Relaxed crystal structures

SO2F2 (P41212), relaxed in r2SCAN+rVV10:
{"group": "P4_12_12", "cell": {"a": 5.055, "c": 11.078}, "sites": [["S", "4a", 0.0782, 0.0782, 0], ["O", "8b", 0.0057, 0.3346, 0.9626], ["F", "8b", 0.0133, 0.1179, 0.4021]]}

Hg3SiS2F6 (P-3m1), relaxed in r2SCAN+rVV10:
{"group": "P-3m1", "cell": {"a": 7.291, "c": 4.421}, "sites": [["Hg", "3e", 0.5, 0, 0], ["Si", "1b", 0, 0, 0.5], ["S", "2d", "1/3", "2/3", 0.241], ["F", "6i", 0.1104, 0.8896, 0.282]]}

SrBiS2F (P4/nmm), relaxed in r2SCAN+rVV10:
{"group": "P4/nmm", "origin": 2, "cell": {"a": 4.03, "c": 13.905}, "sites": [["Sr", "2c", 0.25, 0.25, 0.1031], ["Bi", "2c", 0.25, 0.25, 0.6315], ["S", "2c", 0.25, 0.25, 0.3891], ["S", "2c", 0.25, 0.25, 0.81], ["F", "2a", 0.75, 0.25, 0]]}

YSF (P4/nmm), relaxed in r2SCAN+rVV10:
{"group": "P4/nmm", "origin": 2, "cell": {"a": 3.765, "c": 6.795}, "sites": [["Y", "2c", 0.25, 0.25, 0.2267], ["S", "2c", 0.25, 0.25, 0.6456], ["F", "2a", 0.75, 0.25, 0]]}

Pb2(SO4)F2 (C2/c), relaxed in r2SCAN+rVV10:
{"group": "C2/c", "cell": {"a": 14.214, "b": 4.41, "c": 8.597, "beta": 108}, "sites": [["Pb", "8f", 0.1553, -0.0161, 0.0768], ["S", "4e", 0, 0.5445, 0.25], ["O", "8f", -0.006, 0.2571, 0.6067], ["O", "8f", 0.0906, 0.3581, 0.2871], ["F", "8f", 0.2468, 0.4657, 0.1205]]}

RbSO2F (P21/m), relaxed in r2SCAN+rVV10:
{"group": "P2_1/m", "cell": {"a": 4.738, "b": 5.834, "c": 6.907, "beta": 105.85}, "sites": [["Rb", "2e", 0.1637, 0.25, 0.2853], ["S", "2e", 0.3967, 0.25, 0.8272], ["O", "4f", 0.3291, 0.0419, 0.7033], ["F", "2e", 0.7864, 0.25, 0.8731]]}

LiSO3F (C2/m), relaxed in r2SCAN+rVV10:
{"group": "C2/m", "cell": {"a": 8.436, "b": 7.458, "c": 4.649, "beta": 92.42}, "sites": [["Li", "4g", 0, 0.1929, 0], ["S", "4i", 0.2915, 0, 0.2948], ["O", "4i", 0.1248, 0, 0.1994], ["O", "8j", 0.1267, 0.3361, 0.7642], ["F", "4i", 0.2839, 0, 0.6321]]}

CsSO2F (P21/m), relaxed in r2SCAN+rVV10:
{"group": "P2_1/m", "cell": {"a": 4.939, "b": 6.162, "c": 7.226, "beta": 105.53}, "sites": [["Cs", "2e", 0.1598, 0.25, 0.2852], ["S", "2e", 0.4083, 0.25, 0.8326], ["O", "4f", 0.3374, 0.0527, 0.7151], ["F", "2e", 0.7786, 0.25, 0.8659]]}
